Relaxed structures: Fr2CuF5

In Fr2CuF5, every F atom was replaced by Cl or Br. Each began in the structure of Fr2CuF5, and the atoms and the lattice relaxed within its symmetry.

Fr2CuF5 (P4/mmm), spin-polarized, relaxed in r2SCAN (VASP):
{"group": "P4/mmm", "cell": {"a": 6.668, "c": 4.03}, "sites": [["Cu", "1a", 0, 0, 0], ["F", "1b", 0, 0, 0.5], ["F", "4j", 0.1992, 0.1992, 0], ["Fr", "2e", 0, 0.5, 0.5]]}

Fr2CuF5 (P4/mmm), spin-polarized, relaxed in PBEsol (VASP) (doubtful):
{"group": "P4/mmm", "cell": {"a": 6.544, "c": 4.067}, "sites": [["Cu", "1a", 0, 0, 0], ["F", "1b", 0, 0, 0.5], ["F", "4j", 0.2021, 0.2021, 0], ["Fr", "2e", 0, 0.5, 0.5]]}

Fr2CuF5 (P4/mmm), spin-polarized, relaxed in mBEEF (VASP):
{"group": "P4/mmm", "cell": {"a": 6.762, "c": 4.091}, "sites": [["Cu", "1a", 0, 0, 0], ["F", "1b", 0, 0, 0.5], ["F", "4j", 0.1966, 0.1966, 0], ["Fr", "2e", 0, 0.5, 0.5]]}

Fr2CuCl5 (P4/mmm), spin-polarized, relaxed in r2SCAN (VASP):
{"group": "P4/mmm", "cell": {"a": 7.306, "c": 5.151}, "sites": [["Cl", "1b", 0, 0, 0.5], ["Cl", "4j", 0.2213, 0.2213, 0], ["Cu", "1a", 0, 0, 0], ["Fr", "2e", 0, 0.5, 0.5]]}

Fr2CuCl5 (P4/mmm), spin-polarized, relaxed in mBEEF (VASP):
{"group": "P4/mmm", "cell": {"a": 7.432, "c": 5.23}, "sites": [["Cl", "1b", 0, 0, 0.5], ["Cl", "4j", 0.2183, 0.2183, 0], ["Cu", "1a", 0, 0, 0], ["Fr", "2e", 0, 0.5, 0.5]]}

Fr2CuBr5 (P4/mmm), relaxed in PBEsol (VASP):
{"group": "P4/mmm", "cell": {"a": 7.315, "c": 5.379}, "sites": [["Br", "1b", 0, 0, 0.5], ["Br", "4j", 0.2354, 0.2354, 0], ["Cu", "1a", 0, 0, 0], ["Fr", "2e", 0, 0.5, 0.5]]}

Fr2CuBr5 (P4/mmm), relaxed in mBEEF (VASP):
{"group": "P4/mmm", "cell": {"a": 7.472, "c": 5.939}, "sites": [["Br", "1b", 0, 0, 0.5], ["Br", "4j", 0.2276, 0.2276, 0], ["Cu", "1a", 0, 0, 0], ["Fr", "2e", 0, 0.5, 0.5]]}
